Relaxed surfaces of GaMn5N2 (Cmmm)

Miller indices refer to the conventional cell with roughly a = 4.0 Å, b = 12.0 Å, c = 4.0 Å. A slab's termination, or an adsorbate's site, needn't be the most stable one. Unless it was free, the lattice is the bulk crystal's, which may come from another functional.

A (010) slab (2 Ga, 10 Mn and 4 N atoms), relaxed in RPBE:
16
Lattice="3.9585 0 0 0 4.0011 0 0 0 24.103" pbc="T T F"
N 1.979 2.001 7.119
Mn 1.979 0 7.309
Mn 0 2.001 7.313
Mn 1.979 2.001 9.091
Ga 0 0 9.163
Mn 1.979 0 11.025
Mn 0 2.001 11.022
N 1.979 2.001 11.051
Mn 0 0 13.081
N 1.979 0 13.052
Mn 1.979 2.001 13.078
Ga 0 2.001 14.94
Mn 1.979 0 15.013
Mn 0 0 16.79
Mn 1.979 2.001 16.795
N 1.979 0 16.985

A (010) slab with H added as an adsorbate (8 Ga, 1 H, 40 Mn and 16 N atoms, net moment 4.8 μB), relaxed in RPBE with the first 32 atoms held:
65
Lattice="0 8.0022 0 -7.9169 -4.0011 0 0 0 24.103" pbc="T T F"
N -5.938 -2.001 5.869
N -5.938 2.001 5.869
N -1.979 2.001 5.869
N -1.979 6.002 5.869
Mn -3.958 -2.001 6.063
Mn -5.938 0 6.059
Mn -1.979 0 6.059
Mn -3.958 2.001 6.063
Mn 0 2.001 6.063
Mn -5.938 4.001 6.059
Mn -1.979 4.001 6.059
Mn 0 6.002 6.063
Mn -5.938 -2.001 7.841
Mn -5.938 2.001 7.841
Mn -1.979 2.001 7.841
Mn -1.979 6.002 7.841
Ga -3.958 0 7.913
Ga 0 0 7.913
Ga -3.958 4.001 7.913
Ga 0 4.001 7.913
N -5.938 -2.001 9.801
Mn -3.958 -2.001 9.772
Mn -5.938 0 9.775
Mn -1.979 0 9.775
N -5.938 2.001 9.801
Mn -3.958 2.001 9.772
N -1.979 2.001 9.801
Mn 0 2.001 9.772
Mn -5.938 4.001 9.775
Mn -1.979 4.001 9.775
N -1.979 6.002 9.801
Mn 0 6.002 9.772
Mn -5.938 -1.999 11.823
Mn -7.915 0 11.835
N -5.942 0.001 11.801
Mn -3.958 0.005 11.831
N -1.975 0.001 11.801
Mn -0.002 0 11.835
Mn -5.932 2.001 11.839
Mn -1.985 2.001 11.839
N -5.945 4.001 11.8
Mn -3.958 3.986 11.815
N -1.972 4.001 11.8
Mn -1.979 6.003 11.823
Ga -3.958 1.994 13.65
Ga -3.958 5.989 13.596
Mn -5.959 -0.019 13.776
Mn -1.958 -0.019 13.776
Ga -7.916 2.006 13.753
Ga -0.001 2.006 13.753
Mn -5.974 4.037 13.765
Mn -1.943 4.037 13.765
Mn -3.958 3.958 15.392
Mn -3.958 -0.009 15.476
Mn -5.749 2.006 15.536
Mn -2.168 2.006 15.536
Mn -5.605 -1.988 15.632
Mn -7.903 4.007 15.593
Mn -0.014 4.007 15.593
Mn -2.312 6.014 15.632
N -5.928 0.023 15.737
N -1.989 0.023 15.737
N -5.886 4.004 15.733
N -2.031 4.004 15.733
H -3.958 -1.542 16.371

A (010) slab (8 Ga, 40 Mn and 16 N atoms, net moment 4 μB), relaxed in RPBE with the first 32 atoms held:
64
Lattice="0 8.0022 0 -7.9169 -4.0011 0 0 0 24.103" pbc="T T F"
N -5.938 -2.001 5.869
N -5.938 2.001 5.869
N -1.979 2.001 5.869
N -1.979 6.002 5.869
Mn -3.958 -2.001 6.063
Mn -5.938 0 6.059
Mn -1.979 0 6.059
Mn -3.958 2.001 6.063
Mn 0 2.001 6.063
Mn -5.938 4.001 6.059
Mn -1.979 4.001 6.059
Mn 0 6.002 6.063
Mn -5.938 -2.001 7.841
Mn -5.938 2.001 7.841
Mn -1.979 2.001 7.841
Mn -1.979 6.002 7.841
Ga -3.958 0 7.913
Ga 0 0 7.913
Ga -3.958 4.001 7.913
Ga 0 4.001 7.913
N -5.938 -2.001 9.801
Mn -3.958 -2.001 9.772
Mn -5.938 0 9.775
Mn -1.979 0 9.775
N -5.938 2.001 9.801
Mn -3.958 2.001 9.772
N -1.979 2.001 9.801
Mn 0 2.001 9.772
Mn -5.938 4.001 9.775
Mn -1.979 4.001 9.775
N -1.979 6.002 9.801
Mn 0 6.002 9.772
Mn -5.924 -2.003 11.825
N -5.944 -0.002 11.801
Mn -3.958 0.003 11.829
N -1.973 -0.002 11.801
Mn -5.929 1.998 11.836
Mn -1.988 1.998 11.836
Mn -7.916 4 11.82
N -5.942 3.998 11.801
Mn -3.958 3.989 11.828
N -1.975 3.998 11.801
Mn -0.001 4 11.82
Mn -1.993 5.999 11.825
Ga -3.958 5.997 13.635
Ga -7.906 -2.003 13.742
Ga -3.958 1.993 13.655
Ga -0.011 5.999 13.742
Mn -5.981 -0.027 13.768
Mn -1.936 -0.027 13.768
Mn -5.977 4.022 13.766
Mn -1.94 4.022 13.766
Mn -3.958 0.049 15.407
Mn -3.958 3.931 15.403
Mn -5.818 1.995 15.535
Mn -2.098 1.995 15.535
Mn -5.611 -2.004 15.608
Mn -7.915 3.999 15.6
Mn -0.002 3.999 15.6
Mn -2.306 5.998 15.608
N -5.897 -0.007 15.742
N -2.02 -0.007 15.742
N -5.894 3.997 15.738
N -2.023 3.997 15.738

A (010) slab with N added as an adsorbate (8 Ga, 40 Mn and 17 N atoms, net moment 3.3 μB), relaxed in RPBE with the first 32 atoms held:
65
Lattice="0 8.0022 0 -7.9169 -4.0011 0 0 0 24.103" pbc="T T F"
N -5.938 -2.001 5.869
N -5.938 2.001 5.869
N -1.979 2.001 5.869
N -1.979 6.002 5.869
Mn -3.958 -2.001 6.063
Mn -5.938 0 6.059
Mn -1.979 0 6.059
Mn -3.958 2.001 6.063
Mn 0 2.001 6.063
Mn -5.938 4.001 6.059
Mn -1.979 4.001 6.059
Mn 0 6.002 6.063
Mn -5.938 -2.001 7.841
Mn -5.938 2.001 7.841
Mn -1.979 2.001 7.841
Mn -1.979 6.002 7.841
Ga -3.958 0 7.913
Ga 0 0 7.913
Ga -3.958 4.001 7.913
Ga 0 4.001 7.913
N -5.938 -2.001 9.801
Mn -3.958 -2.001 9.772
Mn -5.938 0 9.775
Mn -1.979 0 9.775
N -5.938 2.001 9.801
Mn -3.958 2.001 9.772
N -1.979 2.001 9.801
Mn 0 2.001 9.772
Mn -5.938 4.001 9.775
Mn -1.979 4.001 9.775
N -1.979 6.002 9.801
Mn 0 6.002 9.772
Mn -5.951 -2.001 11.843
N -5.938 -0.001 11.804
Mn -3.958 -0.029 11.778
N -1.979 -0.001 11.804
Mn -5.979 2.001 11.81
Mn -1.938 2.001 11.81
N -5.938 4.002 11.804
Mn -3.958 4.03 11.778
N -1.979 4.002 11.804
Mn -1.966 6.002 11.843
Mn 0 0 11.884
Mn 0 4.001 11.884
Ga -3.959 2.001 13.539
Ga -3.958 -2.001 13.712
Ga -7.908 2.001 13.734
Ga -0.009 2.001 13.734
Mn -5.861 0.045 13.771
Mn -2.056 0.044 13.771
Mn -5.861 3.956 13.771
Mn -2.056 3.957 13.771
Mn -5.858 -2.001 15.527
Mn 0 0 15.481
Mn 0 4.001 15.481
Mn -2.058 6.002 15.527
N -5.961 -0.037 15.734
N -1.956 -0.036 15.734
Mn -3.959 0.178 15.686
Mn -5.824 2.001 15.693
Mn -2.094 2.001 15.692
Mn -3.959 3.823 15.686
N -5.961 4.038 15.734
N -1.956 4.037 15.734
N -3.959 2.001 16.281

A (010) slab (8 Ga, 40 Mn and 16 N atoms), relaxed in RPBE with the first 32 atoms held:
64
Lattice="0 8.0022 0 -7.9169 -4.0011 0 0 0 24.103" pbc="T T F"
N -5.938 -2.001 5.869
N -5.938 2.001 5.869
N -1.979 2.001 5.869
N -1.979 6.002 5.869
Mn -3.958 -2.001 6.063
Mn -5.938 0 6.059
Mn -1.979 0 6.059
Mn -3.958 2.001 6.063
Mn 0 2.001 6.063
Mn -5.938 4.001 6.059
Mn -1.979 4.001 6.059
Mn 0 6.002 6.063
Mn -5.938 -2.001 7.841
Mn -5.938 2.001 7.841
Mn -1.979 2.001 7.841
Mn -1.979 6.002 7.841
Ga -3.958 0 7.913
Ga 0 0 7.913
Ga -3.958 4.001 7.913
Ga 0 4.001 7.913
N -5.938 -2.001 9.801
Mn -3.958 -2.001 9.772
Mn -5.938 0 9.775
Mn -1.979 0 9.775
N -5.938 2.001 9.801
Mn -3.958 2.001 9.772
N -1.979 2.001 9.801
Mn 0 2.001 9.772
Mn -5.938 4.001 9.775
Mn -1.979 4.001 9.775
N -1.979 6.002 9.801
Mn 0 6.002 9.772
Mn -5.938 -2.001 11.827
N -5.937 0 11.8
Mn -3.958 0 11.832
N -1.979 0 11.8
Mn 0 0 11.83
Mn -5.94 2.001 11.828
Mn -1.977 2.001 11.828
N -5.937 4.001 11.8
Mn -3.958 4.001 11.832
N -1.979 4.001 11.8
Mn 0 4.001 11.83
Mn -1.979 6.002 11.827
Ga -7.916 -2.001 13.688
Ga -3.958 -2.001 13.688
Ga -3.959 2.001 13.685
Ga -0.001 6.002 13.688
Mn -5.938 -0.001 13.76
Mn -1.979 -0.002 13.76
Mn -5.938 4.003 13.76
Mn -1.979 4.003 13.76
Mn -5.936 -2.001 15.541
Mn -3.959 0.003 15.536
Mn 0 0 15.536
Mn -5.937 2.001 15.541
Mn -1.98 2.001 15.54
Mn -3.959 3.998 15.536
Mn 0 4.001 15.536
Mn -1.981 6.002 15.541
N -5.937 0.001 15.731
N -1.98 0.002 15.732
N -5.937 4 15.731
N -1.98 3.999 15.732
